Relaxed crystal structures

MgAg3Sn (Cmcm), relaxed in r2SCAN+rVV10:
{"group": "Cmcm", "cell": {"a": 4.266, "b": 20.276, "c": 4.296}, "sites": [["Mg", "4c", 0, 0.1469, 0.25], ["Ag", "4c", 0, 0.5489, 0.25], ["Ag", "4c", 0, 0.7497, 0.25], ["Ag", "4c", 0, 0.9532, 0.25], ["Sn", "4c", 0, 0.3502, 0.25]]}

SrMg4Sn2 (P42/mnm), relaxed in r2SCAN+rVV10:
{"group": "P4_2/mnm", "cell": {"a": 8.903, "c": 4.597}, "sites": [["Sr", "2a", 0, 0, 0], ["Mg", "8i", 0.1567, 0.5891, 0], ["Sn", "4f", 0.2866, 0.2866, 0]]}

Mg5Sn2 (P42/mnm), relaxed in r2SCAN+rVV10:
{"group": "P4_2/mnm", "cell": {"a": 8.778, "c": 4.411}, "sites": [["Mg", "2a", 0, 0, 0], ["Mg", "8i", 0.1511, 0.6027, 0], ["Sn", "4f", 0.3178, 0.3178, 0]]}

Li3Mg2Sn3 (Immm), relaxed in r2SCAN+rVV10:
{"group": "Immm", "cell": {"a": 4.536, "b": 4.497, "c": 16.537}, "sites": [["Li", "2a", 0, 0, 0], ["Li", "4j", 0.5, 0, 0.3855], ["Mg", "4i", 0, 0, 0.247], ["Sn", "2c", 0.5, 0.5, 0], ["Sn", "4j", 0.5, 0, 0.1343]]}

Li3Mg2Sn3 (C2/m), relaxed in r2SCAN+rVV10:
{"group": "C2/m", "cell": {"a": 11.086, "b": 5.357, "c": 6.004, "beta": 104.5}, "sites": [["Sn", "2a", 0, 0, 0], ["Li", "2c", 0, 0, 0.5], ["Sn", "4i", 0.2628, 0, 0.3909], ["Li", "4i", 0.7679, 0, 0.1317], ["Mg", "4i", 0.4943, 0, 0.2425]]}

MgSnSb2 (I41/amd), relaxed in r2SCAN+rVV10:
{"group": "I4_1/amd", "origin": 1, "cell": {"a": 6.017, "c": 11.985}, "sites": [["Mg", "4a", 0, 0, 0], ["Sn", "4b", 0, 0, 0.5], ["Sb", "8e", 0, 0, 0.2491]]}

Mg7Sn4 (Immm), relaxed in r2SCAN+rVV10:
{"group": "Immm", "cell": {"a": 4.441, "b": 8.259, "c": 14.753}, "sites": [["Mg", "2a", 0, 0, 0], ["Mg", "4j", 0.5, 0, 0.3873], ["Mg", "8l", 0, 0.2972, 0.3236], ["Sn", "4h", 0, 0.1789, 0.5], ["Sn", "4i", 0, 0, 0.2145]]}
